Relaxed structures: Pm-3m ScPd3(100) on Fm-3m CaS(100)

5 cells of ScPd3(100) on 5 of CaS(100), with [01-2] along [01-3]; the film is strained by +1.4% and +1.4% in the plane and −1.4% along its normal. The learned potential PET-MAD placed the film on the substrate, for up to three pairs of terminations. DFT then relaxed up to 6 Å on each side of the interface, with the rest of the substrate held and the rest of the film rigid, and the same atoms of each slab alone.

The interface (35 Ca, 45 Pd, 35 S and 15 Sc atoms), relaxed in r2SCAN+rVV10:
130
Lattice="4.0193 8.0386 0 -8.0386 4.0193 0 0 0 43.2" pbc="T T F"
S -2.006 2.008 7.032
S -6.026 6.027 7.032
S -2.006 6.027 7.032
S 2.013 6.027 7.032
S -2.006 10.046 7.032
Ca -4.016 4.017 7.114
Ca 0.003 4.017 7.114
Ca -4.016 8.036 7.114
Ca 0.003 8.036 7.114
Ca -4.016 12.055 7.114
S 0 -0.001 9.907
Ca -2.007 2.009 9.873
S -4.019 4.019 9.907
S 0 4.019 9.907
Ca -6.027 6.028 9.873
Ca -2.007 6.028 9.873
Ca 2.012 6.028 9.873
S -4.019 8.038 9.907
S 0 8.038 9.907
Ca -2.007 10.047 9.873
Ca 0 0 12.73
S -2.01 2.01 12.73
Ca -4.019 4.019 12.73
Ca 0 4.019 12.73
S -6.029 6.029 12.73
S -2.01 6.029 12.73
S 2.01 6.029 12.73
Ca -4.019 8.039 12.73
Ca 0 8.039 12.73
S -2.01 10.048 12.73
S 0 0 15.572
Ca -2.01 2.01 15.572
S -4.019 4.019 15.572
S 0 4.019 15.572
Ca -6.029 6.029 15.572
Ca -2.01 6.029 15.572
Ca 2.01 6.029 15.572
S -4.019 8.039 15.572
S 0 8.039 15.572
Ca -2.01 10.048 15.572
Ca 0 0 18.414
S -2.01 2.01 18.414
Ca -4.019 4.019 18.414
Ca 0 4.019 18.414
S -6.029 6.029 18.414
S -2.01 6.029 18.414
S 2.01 6.029 18.414
Ca -4.019 8.039 18.414
Ca 0 8.039 18.414
S -2.01 10.048 18.414
S -0.004 0.01 21.229
S -4.003 4.013 21.243
S -0.004 4.034 21.24
Ca -6.022 6.032 21.202
S -4.003 8.034 21.238
Ca -2.004 2.016 21.278
Ca -2.004 6.03 21.285
Ca 2.023 6.034 21.26
S 0.001 8.044 21.272
Ca -2.016 10.052 21.275
S -6.009 6.023 23.945
Ca -4.073 4.029 24.049
Ca 0.092 4.013 24.045
Ca -8.01 4.066 24.038
S 2.061 6.065 24.104
Ca -4.053 8.011 24.056
Ca 0.011 8.045 24.091
S -2.009 2.031 24.228
S -2.052 10.043 24.153
S -1.986 6.022 24.284
Pd -0.908 2.526 26.397
Pd -6.403 3.273 26.419
Pd 2.193 5.013 26.387
Pd -3.347 5.734 26.403
Pd -6.144 6.169 26.36
Pd -0.58 5.382 26.492
Pd 2.651 7.754 26.51
Pd -2.827 8.578 26.524
Pd -3.667 2.876 26.593
Pd -0.1 8.159 26.797
Sc 0.342 0.915 28.301
Pd 0.684 3.707 28.329
Sc -4.567 7.372 28.296
Sc -2.104 4.147 28.365
Pd -4.917 4.588 28.365
Sc 1.121 6.469 28.436
Pd -4.126 10.171 28.37
Pd -2.429 1.326 28.481
Pd -1.791 6.931 28.464
Sc -1.336 9.837 28.474
Pd -0.879 2.535 30.347
Pd -3.713 2.95 30.341
Pd -6.543 3.356 30.337
Pd 2.315 4.925 30.329
Pd -0.507 5.33 30.339
Pd -6.134 6.155 30.318
Pd 2.728 7.745 30.347
Pd -0.103 8.153 30.329
Pd -2.936 8.564 30.342
Pd -3.341 5.747 30.353
Sc 0.299 0.922 32.247
Sc -2.112 4.137 32.247
Sc 1.103 6.549 32.247
Sc -4.524 7.352 32.247
Sc -1.308 9.764 32.247
Pd -2.514 1.327 32.272
Pd 0.702 3.738 32.272
Pd -4.925 4.542 32.272
Pd -1.71 6.954 32.272
Pd -4.121 10.169 32.272
Pd -0.904 2.531 34.24
Pd -3.72 2.933 34.24
Pd -6.531 3.335 34.24
Pd 2.312 4.943 34.24
Pd -0.504 5.344 34.24
Pd -3.315 5.747 34.24
Pd -6.131 6.148 34.24
Pd 2.711 7.756 34.24
Pd -0.1 8.159 34.24
Pd -2.916 8.56 34.24
Sc 0.303 0.922 36.113
Pd -2.513 1.325 36.128
Pd 0.702 3.737 36.128
Sc -2.108 4.137 36.113
Pd -4.925 4.541 36.128
Sc 1.107 6.549 36.113
Pd -1.709 6.952 36.128
Sc -4.52 7.353 36.113
Sc -1.305 9.764 36.113
Pd -4.121 10.168 36.128

The strained slab of Pm-3m ScPd3(100) alone (45 Pd and 15 Sc atoms), relaxed in r2SCAN+rVV10:
60
Lattice="4.0193 8.0386 0 -8.0386 4.0193 0 0 0 23.04" pbc="T T F"
Pd -0.899 2.536 6.724
Pd -3.713 2.938 6.724
Pd -6.527 3.34 6.724
Pd 2.316 4.947 6.724
Pd -0.498 5.349 6.724
Pd -3.311 5.751 6.724
Pd -6.125 6.153 6.724
Pd 2.718 7.761 6.724
Pd -0.096 8.163 6.724
Pd -2.909 8.565 6.724
Sc 0.306 0.928 8.551
Pd -2.507 1.33 8.614
Pd 0.708 3.742 8.614
Sc -2.105 4.143 8.551
Pd -4.919 4.545 8.614
Sc 1.11 6.555 8.551
Pd -1.703 6.957 8.614
Sc -4.517 7.359 8.551
Sc -1.302 9.77 8.551
Pd -4.115 10.173 8.614
Pd -0.899 2.536 10.543
Pd -3.713 2.938 10.543
Pd -6.526 3.34 10.543
Pd 2.316 4.947 10.543
Pd -0.498 5.349 10.543
Pd -3.311 5.751 10.543
Pd -6.125 6.153 10.543
Pd 2.717 7.761 10.543
Pd -0.095 8.163 10.543
Pd -2.909 8.565 10.543
Sc 0.306 0.926 12.441
Sc -2.106 4.141 12.441
Sc 1.11 6.553 12.441
Sc -4.517 7.357 12.441
Sc -1.302 9.769 12.441
Pd -2.507 1.331 12.466
Pd 0.709 3.743 12.466
Pd -4.918 4.547 12.466
Pd -1.703 6.958 12.466
Pd -4.115 10.174 12.466
Pd -0.897 2.536 14.434
Pd -3.713 2.937 14.434
Pd -6.524 3.34 14.434
Pd 2.318 4.948 14.434
Pd -0.498 5.349 14.434
Pd -3.309 5.752 14.434
Pd -6.125 6.153 14.434
Pd 2.718 7.76 14.434
Pd -0.093 8.163 14.434
Pd -2.909 8.564 14.434
Sc 0.31 0.926 16.307
Pd -2.507 1.33 16.322
Pd 0.709 3.742 16.322
Sc -2.102 4.141 16.307
Pd -4.918 4.545 16.322
Sc 1.113 6.553 16.307
Pd -1.703 6.957 16.322
Sc -4.513 7.357 16.307
Sc -1.298 9.769 16.307
Pd -4.114 10.172 16.322

The interface (35 Ca, 45 Pd, 35 S and 15 Sc atoms), relaxed in r2SCAN+rVV10:
130
Lattice="4.0193 8.0386 0 -8.0386 4.0193 0 0 0 43.2" pbc="T T F"
S -2.006 2.008 6.97
S -6.026 6.027 6.97
S -2.006 6.027 6.97
S 2.013 6.027 6.97
S -2.006 10.046 6.97
Ca -4.016 4.017 7.051
Ca 0.003 4.017 7.051
Ca -4.016 8.036 7.051
Ca 0.003 8.036 7.051
Ca -4.016 12.055 7.051
S 0 -0.001 9.844
Ca -2.007 2.009 9.81
S -4.019 4.019 9.844
S 0 4.019 9.844
Ca -6.027 6.028 9.81
Ca -2.007 6.028 9.81
Ca 2.012 6.028 9.81
S -4.019 8.038 9.844
S 0 8.038 9.844
Ca -2.007 10.047 9.81
Ca 0 0 12.667
S -2.01 2.01 12.667
Ca -4.019 4.019 12.667
Ca 0 4.019 12.667
S -6.029 6.029 12.667
S -2.01 6.029 12.667
S 2.01 6.029 12.667
Ca -4.019 8.039 12.667
Ca 0 8.039 12.667
S -2.01 10.048 12.667
S 0 0 15.509
Ca -2.01 2.01 15.509
S -4.019 4.019 15.509
S 0 4.019 15.509
Ca -6.029 6.029 15.509
Ca -2.01 6.029 15.509
Ca 2.01 6.029 15.509
S -4.019 8.039 15.509
S 0 8.039 15.509
Ca -2.01 10.048 15.509
Ca 0 0 18.351
S -2.01 2.01 18.351
Ca -4.019 4.019 18.351
Ca 0 4.019 18.351
S -6.029 6.029 18.351
S -2.01 6.029 18.351
S 2.01 6.029 18.351
Ca -4.019 8.039 18.351
Ca 0 8.039 18.351
S -2.01 10.048 18.351
Ca -2.01 10.05 21.107
S -0.002 0.01 21.161
Ca -1.997 2.013 21.221
S -4.011 4.023 21.161
S -0.001 4.021 21.235
Ca -6.031 6.044 21.221
Ca -2.009 6.017 21.221
Ca 1.995 6.03 21.221
S -4.028 8.039 21.161
S 0.001 8.032 21.161
S -2.011 10.051 23.835
Ca -4.08 3.967 23.924
Ca -3.961 8.096 23.924
Ca -0.056 8.102 23.924
Ca -3.966 12.001 23.924
Ca -0.002 4.022 24.146
S -1.992 1.954 24.175
S -2.069 6.014 24.176
S -5.972 6.051 24.176
S 1.989 6.091 24.177
Pd -3.22 1.658 26.435
Pd -5.673 4.824 26.435
Pd -2.369 7.243 26.435
Pd -4.82 10.411 26.436
Sc -2.011 10.052 26.533
Sc -0.506 1.347 26.787
Sc -2.679 4.529 26.787
Sc 0.504 6.7 26.786
Sc -5.364 7.538 26.786
Pd -0.002 4.024 26.951
Pd -4.458 3.253 28.405
Pd -0.773 8.48 28.405
Pd -3.584 8.814 28.405
Pd -3.25 11.625 28.406
Pd -4.021 6.034 28.5
Pd 2.008 8.043 28.5
Pd -1.702 2.799 28.616
Pd 1.698 5.249 28.616
Pd -1.226 5.724 28.616
Pd -6.815 6.343 28.616
Pd -0.002 4.024 30.491
Pd -5.632 4.777 30.485
Pd -2.41 7.29 30.485
Pd 0.751 9.654 30.484
Sc -2.011 10.053 30.474
Pd -4.774 10.451 30.485
Sc -0.413 1.176 30.556
Sc -2.85 4.435 30.556
Sc 0.409 6.872 30.556
Sc -5.193 7.632 30.556
Pd 1.203 2.415 32.419
Pd -1.61 2.819 32.419
Pd -4.424 3.219 32.419
Pd -7.237 3.623 32.419
Pd 1.606 5.23 32.419
Pd -1.208 5.631 32.419
Pd -4.021 6.034 32.419
Pd 2.007 8.042 32.419
Pd -0.806 8.446 32.419
Pd -3.62 8.846 32.419
Pd -3.217 1.612 34.348
Pd -0.001 4.024 34.348
Pd -5.628 4.828 34.348
Pd 3.214 6.436 34.348
Pd -2.413 7.24 34.348
Sc -0.401 1.211 34.425
Sc -2.812 4.426 34.425
Sc 0.403 6.838 34.425
Sc -5.224 7.642 34.425
Sc -2.009 10.053 34.425
Pd 1.205 2.415 36.241
Pd -1.608 2.818 36.241
Pd -4.422 3.219 36.241
Pd -7.235 3.622 36.241
Pd 1.608 5.23 36.241
Pd -1.207 5.631 36.241
Pd -4.019 6.034 36.241
Pd 2.008 8.042 36.241
Pd -0.804 8.445 36.241
Pd -3.619 8.846 36.241

The strained slab of Pm-3m ScPd3(100) alone (45 Pd and 15 Sc atoms), relaxed in r2SCAN+rVV10:
60
Lattice="4.0193 8.0386 0 -8.0386 4.0193 0 0 0 23.04" pbc="T T F"
Pd -3.219 1.614 6.711
Pd -0.004 4.026 6.711
Pd -5.631 4.83 6.711
Pd 3.212 6.437 6.711
Pd -2.415 7.241 6.711
Sc -0.405 1.212 6.795
Sc -2.817 4.428 6.795
Sc 0.398 6.839 6.795
Sc -5.229 7.643 6.795
Sc -2.013 10.055 6.795
Pd 1.202 2.418 8.599
Pd -1.611 2.82 8.599
Pd -4.425 3.222 8.599
Pd -7.239 3.624 8.599
Pd 1.604 5.232 8.599
Pd -1.21 5.633 8.599
Pd -4.023 6.035 8.599
Pd 2.006 8.045 8.599
Pd -0.808 8.447 8.599
Pd -3.621 8.849 8.599
Sc -0.406 1.212 10.618
Pd -3.219 1.614 10.569
Pd -0.004 4.026 10.569
Sc -2.817 4.428 10.618
Pd -5.631 4.83 10.569
Pd 3.212 6.437 10.569
Sc 0.398 6.839 10.618
Pd -2.415 7.241 10.569
Sc -5.229 7.643 10.618
Sc -2.014 10.055 10.618
Pd 1.201 2.417 12.499
Pd -1.612 2.821 12.499
Pd -4.426 3.221 12.499
Pd -7.239 3.625 12.499
Pd 1.604 5.232 12.499
Pd -1.21 5.633 12.499
Pd -4.023 6.036 12.499
Pd 2.005 8.044 12.499
Pd -0.808 8.448 12.499
Pd -3.622 8.848 12.499
Pd -3.219 1.614 14.428
Pd -0.003 4.026 14.428
Pd -5.63 4.83 14.428
Pd 3.212 6.438 14.428
Pd -2.415 7.241 14.428
Sc -0.403 1.213 14.505
Sc -2.814 4.428 14.505
Sc 0.401 6.84 14.505
Sc -5.226 7.644 14.505
Sc -2.011 10.055 14.505
Pd 1.203 2.417 16.322
Pd -1.61 2.82 16.322
Pd -4.424 3.221 16.322
Pd -7.237 3.624 16.322
Pd 1.606 5.231 16.322
Pd -1.209 5.632 16.322
Pd -4.021 6.035 16.322
Pd 2.006 8.044 16.322
Pd -0.806 8.447 16.322
Pd -3.621 8.848 16.322
